Relaxed point defects in In6Se7 (P21/m)

Each is one defect in a periodic cell, named by the atoms that it adds and removes. Nearby atoms may have rearranged, and its site needn't be the most stable one. Unless it was free, the lattice is the bulk crystal's, which may come from another functional.

One In vacancy (In35Se42), relaxed in r2SCAN+rVV10:
77
Lattice="9.4653 4.0647 0.0064 0 12.194 0 -12.7921 -8.1293 17.3829" pbc="T T T"
In 6.249 3.043 0.562
Se 1.487 3.05 0.552
Se 1.499 7.125 0.567
In 6.252 7.117 0.563
Se 1.49 11.176 0.554
In 6.26 11.178 0.572
Se 4.672 5.08 1.578
Se 4.707 9.152 1.638
Se 4.702 13.2 1.632
In -0.166 1.013 1.787
In -0.176 5.078 1.817
In -0.161 9.138 1.792
Se -1.676 -1.022 2.74
Se -1.681 3.036 2.75
Se -1.671 7.115 2.763
Se 1.545 1.016 3.948
In 4.292 3.037 3.92
In 4.291 7.11 3.919
Se 1.545 5.081 3.953
Se 1.547 9.149 3.952
In 4.278 11.169 3.954
In 0.682 3.046 5.449
In 0.675 7.118 5.444
In 0.68 11.181 5.451
Se -3.407 1.011 5.562
Se -3.405 5.074 5.562
Se -3.41 9.143 5.569
In -1.892 -1.023 6.534
In -1.89 3.043 6.532
In -1.89 7.112 6.54
Se 2.847 3.048 7.088
Se 2.843 7.113 7.091
Se 2.836 11.172 7.096
In -4.861 -3.053 7.906
In -4.856 1.014 7.892
In -4.856 5.077 7.893
Se -0.109 1.019 8.624
Se -0.102 5.085 8.596
Se -0.128 9.14 8.612
Se -3.236 -1.016 8.811
Se -3.237 3.045 8.806
Se -3.243 7.106 8.809
In 1.528 3.05 9.531
In 1.512 7.122 9.52
In 1.512 11.168 9.535
Se -6.185 -3.053 10.291
Se -6.174 1.022 10.312
Se -6.173 5.078 10.317
In -1.384 5.052 10.926
In -1.436 9.174 10.948
In -1.382 1.02 10.959
Se 0.108 -1.028 11.871
Se 0.127 3.056 11.871
Se 0.096 7.119 11.859
In -4.062 -3.05 11.968
In -3.99 1.006 11.961
In -3.974 5.092 11.962
Se -4.907 -0.998 13.45
In -7.564 0.928 13.449
Se -4.881 3.05 13.434
In -7.561 5.171 13.444
Se -4.898 7.092 13.45
Se -1.689 1.026 14.617
Se -1.654 5.078 14.624
Se -1.658 9.15 14.618
In -3.151 7.114 15.548
In -3.168 -1.016 15.551
In -3.164 3.058 15.572
Se -8.013 -5.098 15.736
Se -8.01 -0.999 15.738
Se -8.045 3.047 15.758
In -9.526 -3.051 16.688
Se -4.835 -3.053 16.811
In -9.558 0.983 16.791
Se -4.838 1.028 16.83
In -9.561 5.111 16.783
Se -4.841 5.066 16.809
